Relaxed surfaces of Zr3Pt4 (R-3)

Miller indices refer to the conventional cell with roughly a = 12.5 Å, c = 5.5 Å. A slab's termination, or an adsorbate's site, needn't be the most stable one. Unless it was free, the lattice is the bulk crystal's, which may come from another functional.

A (11-20) slab (32 Pt and 24 Zr atoms), relaxed in r2SCAN:
56
Lattice="5.5474 0 0 -1.8491 14.5573 0 0 0 27.607" pbc="T T F"
Pt 3.515 14.431 7.583
Pt 0.798 14.443 7.768
Zr -0.635 12.235 8.36
Zr 2.96 4.706 8.549
Pt 2.017 11.577 8.578
Pt 0.171 4.344 8.76
Zr 1.057 1.696 9.12
Zr 2.99 9.144 9.243
Pt 3.745 2.284 9.533
Pt 0.152 9.546 9.483
Zr 0.518 6.811 9.931
Zr 2.422 13.965 9.91
Pt 3.347 6.644 10.391
Pt -0.237 13.82 10.638
Pt 3.924 11.413 10.715
Pt 2.128 4.141 11.003
Zr 1.226 11.307 11.322
Zr 4.926 3.994 11.362
Pt 5.284 1.147 11.679
Pt 1.607 8.523 11.752
Zr 2.438 1.603 12.106
Zr 4.3 9.062 12.22
Pt -0.325 6.59 12.666
Pt 1.617 13.741 12.84
Zr 2.43 6.069 12.986
Zr -1.25 13.184 13.051
Pt 3.469 3.63 13.754
Pt 0.769 3.686 13.759
Pt 2.929 10.871 13.848
Pt 0.23 10.927 13.853
Zr 4.948 1.373 14.556
Zr 1.268 8.489 14.621
Pt 2.081 0.816 14.767
Pt 4.024 7.968 14.941
Zr -0.602 5.495 15.387
Zr 1.26 12.954 15.501
Pt 2.091 6.035 15.855
Pt -1.586 13.41 15.928
Zr -1.228 10.563 16.245
Zr 2.472 3.25 16.285
Pt 1.57 10.416 16.604
Pt -0.226 3.144 16.892
Pt 3.936 0.738 16.969
Pt 0.352 7.914 17.216
Zr 1.277 0.592 17.697
Zr 3.181 7.746 17.676
Pt 3.546 5.012 18.124
Pt -0.046 12.274 18.074
Zr 0.708 5.413 18.364
Zr 2.641 12.862 18.487
Pt 3.527 10.213 18.847
Pt 1.681 2.98 19.029
Zr 0.738 9.851 19.058
Zr 4.334 2.322 19.247
Pt 2.9 0.114 19.839
Pt 0.183 0.126 20.024

A (11-20) slab (16 Pt and 12 Zr atoms), relaxed in r2SCAN with the first 11 atoms held:
28
Lattice="5.5474 0 0 1.8491 7.2787 0 0 0 26.7916" pbc="T T F"
Pt 5.302 1.277 10.945
Zr 2.437 1.755 11.356
Pt 5.302 6.59 11.964
Zr 2.437 5.995 12.173
Pt 0.925 3.639 12.988
Pt 3.698 3.639 12.988
Zr 4.96 1.284 13.803
Pt 2.094 0.688 14.013
Zr 4.96 5.523 14.62
Pt 2.094 6.002 15.032
Zr 2.437 3.168 15.436
Zr 3.107 4.825 7.695
Pt 5.825 4.448 7.893
Zr 1.193 1.91 8.445
Pt 3.922 2.357 8.691
Zr 6.099 6.874 9.104
Pt 3.409 6.715 9.637
Pt 2.21 4.177 10.058
Zr 5.025 4.117 10.564
Pt 5.278 3.044 15.986
Pt 3.932 0.592 16.168
Zr 1.245 0.458 16.845
Pt 3.577 4.891 17.263
Zr 6.275 5.454 17.656
Pt 1.649 2.902 18.133
Zr 4.314 2.243 18.38
Pt 2.87 0.032 18.993
Pt 0.148 0.033 19.171

A (14-50) slab (40 Pt and 30 Zr atoms), relaxed in r2SCAN:
70
Lattice="5.5474 0 0 1.8491 19.2575 0 0 0 25.1779" pbc="T T F"
Pt 1.136 2.505 7.629
Pt 5.336 8.617 7.718
Zr 4.251 11.257 7.658
Pt 2.757 4.797 7.779
Zr 5.383 5.385 7.792
Zr 2.578 8.279 7.771
Zr 6.683 13.728 7.812
Pt 7.275 19.17 7.794
Pt 4.487 19.171 7.931
Zr 4.011 2.303 8.024
Zr 3.051 16.755 8.004
Pt 1.544 10.922 8.098
Pt 5.775 16.354 8.056
Pt 3.881 14.024 8.153
Pt 1.307 6.658 9.61
Pt 4.081 7.083 9.652
Pt 5.247 12.233 9.905
Zr 1.203 1.225 9.987
Pt 5.871 3.895 10.028
Pt 3.461 9.929 9.971
Pt 2.116 15.244 10.039
Zr 6.045 18.211 10.019
Zr 6.147 9.245 10.244
Zr 3.245 4.616 10.384
Zr 2.428 12.417 10.457
Zr 4.94 15.097 10.504
Pt 3.92 1.719 10.605
Pt 3.359 17.721 10.606
Pt 2.009 2.972 12.178
Zr 0.555 5.636 12.202
Zr 3.207 7.971 12.177
Pt 7.093 19.146 12.335
Pt 2.206 10.507 12.507
Zr 5.047 11.197 12.515
Pt 3.698 13.755 12.589
Pt 6.472 13.755 12.589
Zr 2.349 16.314 12.663
Pt 5.191 17.004 12.671
Pt 5.851 8.365 12.843
Zr 2.34 0.282 13.001
Zr 4.992 2.617 12.976
Pt 3.539 5.281 13
Pt 1.627 6.534 14.573
Pt 4.037 9.79 14.572
Zr 2.456 12.414 14.673
Zr 4.969 15.094 14.721
Zr 2.302 3.637 14.794
Zr 6.797 18.266 14.934
Pt 5.224 4.358 15.15
Pt 5.281 12.266 15.139
Zr 4.345 7.028 15.19
Zr 1.352 9.3 15.159
Pt 3.936 17.581 15.207
Pt 2.15 15.277 15.273
Pt 1.466 1.17 15.525
Pt 4.24 1.595 15.568
Pt 3.516 13.487 17.025
Pt 1.621 11.157 17.122
Pt 5.852 16.589 17.08
Zr 1.536 5.95 17.154
Pt 2.909 8.339 17.247
Zr 4.346 10.755 17.174
Zr 5.711 2.868 17.386
Pt 2.791 3.457 17.399
Pt 5.669 8.341 17.384
Zr 6.261 13.783 17.366
Zr 4.818 19.231 17.407
Pt 4.411 5.748 17.549
Zr 3.146 16.254 17.519
Pt 2.061 18.893 17.46

A (10-10) slab (24 Pt and 18 Zr atoms), relaxed in r2SCAN:
42
Lattice="5.5474 0 0 0 12.607 0 0 0 25.7894" pbc="T T F"
Zr 4.27 11.067 7.768
Pt 1.538 10.854 8.142
Zr 1.094 0.923 8.182
Pt 3.859 1.062 8.562
Pt 0.246 3.402 8.816
Zr 3.116 3.843 8.869
Pt 1.832 6.262 9.234
Pt 4.611 6.275 9.374
Zr 0.673 8.692 9.692
Pt 3.551 9.326 9.731
Pt 5.155 11.703 10.149
Pt 2.086 2.002 10.574
Zr 2.388 11.728 10.603
Zr 4.93 1.74 11.066
Zr 0.589 4.788 11.138
Zr 3.115 7.04 11.531
Pt 3.452 4.226 11.603
Pt 0.229 7.362 12.197
Pt 2.134 9.474 12.224
Zr 4.99 10.101 12.405
Pt 0.925 0 12.895
Pt 3.698 0 12.895
Zr 2.406 2.506 13.384
Pt 5.262 3.133 13.565
Pt 1.62 5.245 13.592
Pt 3.945 8.381 14.187
Zr 4.282 5.567 14.259
Zr 1.26 7.819 14.651
Zr 2.467 10.867 14.724
Zr 5.008 0.879 15.186
Pt 5.31 10.605 15.215
Pt 2.241 0.904 15.64
Pt 3.845 3.281 16.059
Zr 1.176 3.915 16.098
Pt 2.786 6.332 16.416
Pt 0.017 6.345 16.555
Zr 4.28 8.764 16.921
Pt 1.603 9.205 16.973
Pt 3.538 11.545 17.227
Pt 0.311 1.753 17.647
Zr 0.755 11.684 17.608
Zr 3.126 1.54 18.021

A (4-3-11) slab (64 Pt and 48 Zr atoms), relaxed in r2SCAN:
112
Lattice="11.7669 0 0 1.3093 16.276 0 0 0 25.6316" pbc="T T F"
Pt 10.765 15.16 7.927
Zr 0.631 2.769 8.208
Pt 5.247 4.971 8.332
Pt 6.992 0.642 8.399
Zr 1.348 10.896 8.379
Pt 5.877 13.188 8.42
Pt 7.716 8.769 8.483
Pt 10.605 12.174 8.529
Zr 4.751 2.257 8.626
Pt 9.923 4.045 8.567
Zr 5.514 10.436 8.646
Pt 0.072 0.138 8.709
Zr 3.217 6.851 8.72
Zr 3.761 14.992 8.896
Pt 2.611 4.216 9.011
Zr 7.778 6.049 8.954
Pt 0.86 8.302 8.952
Zr 8.424 14.256 8.991
Pt 3.326 12.324 9.139
Zr 9.426 1.34 9.197
Pt 7.334 3.297 9.218
Zr 10.172 9.492 9.196
Pt 8.023 11.486 9.244
Zr 11.789 5.734 9.397
Zr 12.413 13.797 9.558
Pt 5.553 7.57 9.712
Pt 6.12 15.848 9.673
Pt 2.328 1.335 9.768
Pt 3.281 9.432 9.757
Pt 11.331 2.822 10.677
Pt 9.711 7.028 10.681
Pt 11.899 10.985 10.775
Pt 10.338 15.215 10.813
Zr 5.07 4.843 10.889
Zr 5.792 12.936 10.981
Pt 2.282 6.083 11.123
Zr 6.879 0.962 11.204
Zr 7.646 8.891 11.176
Pt 4.418 2.152 11.252
Zr 8.938 4.098 11.301
Pt 5.368 10.27 11.312
Pt 2.906 14.109 11.284
Zr 9.506 12.258 11.358
Zr 11.772 0.163 11.51
Zr 12.354 8.319 11.63
Zr 1.963 3.464 11.769
Zr 2.629 11.414 11.771
Pt 7.784 14.557 11.796
Pt 7.209 6.278 11.859
Pt 9.395 1.46 12.127
Pt 11.478 5.332 12.068
Zr 4.13 7.831 12.132
Pt 10.024 9.513 12.199
Pt 12.051 13.419 12.225
Zr 4.84 15.825 12.155
Pt 6.403 3.311 12.806
Pt 7.328 11.338 12.825
Pt 1.68 1.23 13.406
Pt 3.707 5.136 13.433
Zr 9.601 6.817 13.499
Pt 4.336 13.189 13.504
Zr 10.201 15.1 13.476
Pt 2.253 9.317 13.563
Pt 5.947 0.092 13.836
Pt 6.521 8.371 13.772
Zr 11.102 3.235 13.861
Zr 11.768 11.185 13.862
Zr 1.377 6.33 14.002
Zr 1.959 14.486 14.122
Pt 10.825 0.54 14.347
Zr 4.225 2.391 14.273
Pt 8.363 4.379 14.32
Zr 4.793 10.551 14.331
Pt 9.313 12.497 14.379
Zr 6.852 13.687 14.427
Zr 6.085 5.758 14.455
Pt 11.449 8.566 14.509
Zr 7.938 1.713 14.65
Zr 8.661 9.806 14.743
Pt 4.702 15.71 14.818
Pt 1.832 3.664 14.856
Pt 4.02 7.621 14.95
Pt 2.399 11.827 14.955
Pt 10.45 5.217 15.875
Pt 8.178 7.079 15.92
Pt 11.403 13.314 15.864
Pt 8.92 15.077 15.959
Zr 1.318 0.852 16.074
Zr 1.942 8.915 16.235
Pt 5.707 3.163 16.388
Zr 3.559 5.157 16.436
Pt 6.397 11.352 16.413
Zr 4.305 13.309 16.434
Pt 10.405 2.325 16.493
Zr 5.307 0.393 16.64
Pt 11.12 10.433 16.62
Pt 1.104 6.347 16.68
Zr 5.953 8.6 16.678
Zr 11.28 15.933 16.735
Zr 10.514 7.798 16.912
Pt 1.892 14.511 16.922
Zr 8.216 4.213 16.986
Zr 8.98 12.392 17.006
Pt 3.126 2.475 17.103
Pt 6.015 5.88 17.148
Pt 3.808 10.604 17.064
Pt 7.854 1.461 17.211
Pt 6.739 14.007 17.232
Zr 0.616 3.753 17.252
Pt 8.484 9.678 17.3
Zr 1.333 11.88 17.424
Pt 4.275 15.765 17.704

A (3-2-12) slab (40 Pt and 30 Zr atoms), relaxed in r2SCAN:
70
Lattice="8.1643 0 0 2.5128 13.5424 0 0 0 25.0309" pbc="T T F"
Pt 2.924 2.164 7.523
Zr 5.335 0.769 7.733
Zr 2.421 10.586 7.734
Zr 7.599 8.558 7.794
Pt 5.434 3.548 7.92
Pt 2.076 7.791 7.943
Pt 10.366 13.414 7.919
Zr 2.941 5.162 7.999
Pt 8.351 5.667 8.124
Pt 5.418 6.529 8.078
Pt 5.287 10.235 8.087
Zr 8.422 2.668 8.214
Pt 7.909 11.49 8.188
Zr 4.875 12.967 8.559
Zr 4.054 8.251 9.79
Zr 6.501 4.905 9.939
Pt 9.228 9.62 9.87
Zr 3.646 2.602 10.001
Pt 6.336 1.914 10.053
Pt 6.779 7.857 10.19
Pt 3.627 10.951 10.178
Pt 6.931 13.382 10.249
Pt 1.015 1.068 10.329
Pt 1.271 4.086 10.307
Zr 9.567 12.639 10.322
Zr 9.328 6.836 10.535
Zr 6.648 10.563 10.488
Pt 3.72 5.52 10.552
Pt 5.352 3.784 12.106
Zr 4.806 12.599 12.132
Zr 7.971 2.6 12.304
Pt 7.876 5.26 12.431
Zr 2.025 10.248 12.447
Pt 2.513 1.806 12.515
Pt 7.851 8.577 12.515
Pt 4.66 9.654 12.466
Zr 5.514 6.907 12.584
Pt 2.878 7.501 12.565
Pt 7.827 11.895 12.6
Zr 5.219 1.012 12.727
Zr 2.732 4.555 12.899
Pt 10.351 13.37 12.925
Zr 9.055 6.592 14.543
Zr 6.375 10.319 14.496
Pt 3.819 11.635 14.478
Pt 4.011 2.544 14.702
Zr 6.136 4.515 14.709
Pt 6.268 13.068 14.723
Pt 8.772 3.772 14.782
Pt 8.924 9.297 14.841
Pt 3.912 6.203 14.852
Zr 1.38 1.01 15.03
Pt 6.853 1.698 14.977
Zr 9.201 12.249 15.092
Pt 6.475 7.535 15.161
Zr 3.484 8.904 15.241
Zr 2.664 4.188 16.472
Zr 4.767 0.944 16.816
Pt 7.794 5.665 16.843
Pt 2.251 6.92 16.944
Pt 7.352 11.488 16.907
Pt 2.121 10.626 16.952
Zr 4.597 11.993 17.032
Pt 7.756 0.064 17.111
Pt 5.337 3.741 17.112
Pt 5.462 9.363 17.087
Zr 8.104 8.596 17.237
Zr 7.855 2.843 17.298
Zr 5.117 6.568 17.297
Pt 2.101 1.449 17.508

A (41-50) slab (40 Pt and 30 Zr atoms), relaxed in r2SCAN:
70
Lattice="5.5474 0 0 -1.8491 19.2575 0 0 0 26.8451" pbc="T T F"
Pt 2.112 16.377 7.745
Zr -0.435 17.194 8
Zr 2.414 4.844 8.128
Pt 1.136 12.046 8.08
Pt -0.344 4.637 8.449
Pt 0.073 0.232 8.595
Pt 2.824 0.262 8.726
Zr 4.73 7.228 8.87
Zr 4.032 12.116 8.941
Pt 4.039 14.842 9.005
Zr 1.204 14.396 9.321
Pt 1.955 7.223 9.354
Zr 4.33 2.348 9.739
Pt 1.602 2.863 9.787
Pt 3.88 9.539 9.768
Zr 1.195 10.088 9.904
Zr 2.386 17.559 10.067
Pt 3.27 5.03 10.645
Pt -0.277 16.795 10.569
Zr 1.243 0.301 11.045
Zr 0.496 5.118 11.047
Pt 0.224 12.445 11.183
Pt 2.873 12.448 11.273
Pt 0.158 8.027 11.398
Pt 3.897 0.467 11.856
Zr 3.054 7.552 11.885
Zr -1.25 14.68 11.933
Pt 1.546 15.119 12.046
Pt 0.284 2.503 12.317
Zr 4.356 10.48 12.496
Zr 3.082 3.072 12.644
Pt 1.645 10.04 12.744
Pt 3.422 17.339 12.653
Zr 0.62 17.461 13.152
Pt 1.849 5.502 13.423
Pt 4.623 5.502 13.423
Zr 1.229 12.801 13.693
Pt 2.053 0.965 14.101
Zr 0.616 7.932 14.201
Pt 3.975 12.923 14.192
Zr 4.89 0.524 14.349
Pt 3.414 8.502 14.528
Pt 0.304 15.143 14.799
Zr 3.099 15.582 14.912
Zr 0.645 3.452 14.96
Pt -0.198 10.537 14.989
Pt 3.54 2.977 15.447
Pt -1.024 17.814 15.572
Pt 1.625 17.817 15.662
Zr 3.203 5.886 15.798
Zr 2.455 10.703 15.8
Pt 0.429 5.974 16.201
Pt 2.126 13.467 16.276
Zr -0.537 12.702 16.778
Zr 2.503 0.916 16.942
Pt 5.365 1.465 17.078
Pt 2.096 8.141 17.058
Zr -0.632 8.656 17.106
Pt 1.744 3.781 17.491
Zr 0.646 15.866 17.524
Pt 3.358 15.42 17.84
Zr 3.365 18.146 17.904
Zr 4.516 3.777 17.975
Pt 0.874 10.742 18.119
Pt 3.625 10.772 18.25
Pt 4.042 6.367 18.396
Zr 1.284 6.161 18.717
Zr 2.285 13.068 18.845
Pt 0.713 18.216 18.765
Pt -0.263 13.885 19.1

A (01-12) slab (32 Pt and 24 Zr atoms), relaxed in r2SCAN with the first 23 atoms held:
56
Lattice="7.5099 0 0 0 12.607 0 0 0 25.2013" pbc="T T F"
Zr 1.1 7.119 10.522
Pt 2.897 9.372 10.625
Zr 6.742 2.448 10.743
Zr 3.84 3.856 11.218
Pt 0.175 9.539 11.336
Zr 1.972 11.792 11.439
Pt 6.327 5.279 11.497
Zr 5.209 7.936 11.566
Pt 1.895 2.044 11.773
Pt 6.827 0 12.325
Pt 3.072 6.303 12.325
Pt 4.249 10.563 12.877
Zr 0.935 4.671 13.083
Zr 4.172 0.815 13.21
Pt 7.327 7.328 13.153
Pt 5.969 3.068 13.314
Zr 2.304 8.751 13.431
Zr 6.912 10.159 13.907
Pt 3.247 3.235 14.024
Zr 5.044 5.488 14.127
Pt 1.889 11.582 14.185
Zr 0.771 1.632 14.254
Pt 4.967 8.347 14.461
Pt 1.212 7.397 7.783
Pt 5.603 10.581 7.87
Zr 5.335 0.729 8.014
Pt 7.238 2.797 8.139
Zr 2.475 5.066 8.057
Zr 3.728 8.518 8.313
Pt 4.444 3.26 8.534
Zr 0.79 10.068 8.634
Zr 6.529 5.361 8.7
Pt 3.07 11.671 8.809
Zr 2.127 1.764 8.953
Pt 6.366 8.16 9.067
Pt 0.087 12.57 9.305
Pt 4.183 6.206 9.663
Pt 1.165 4.324 10.237
Zr 5.38 11.059 10.42
Pt 4.229 1.068 10.473
Pt 6.231 0.024 14.891
Pt 2.436 6.426 14.923
Pt 7.119 4.381 15.652
Zr 4.039 10.988 15.778
Pt 2.893 0.992 15.93
Zr 7.381 7.201 15.88
Zr 5.221 2.429 16.095
Pt 1.75 9.37 16.174
Zr 2.157 3.947 16.395
Pt 6.329 9.651 16.598
Zr 0.675 11.799 16.728
Pt 4.661 5.137 16.765
Zr 3.958 7.858 16.821
Pt 0.338 1.918 16.887
Pt 5.565 12.578 17.42
Pt 1.885 6.356 17.569
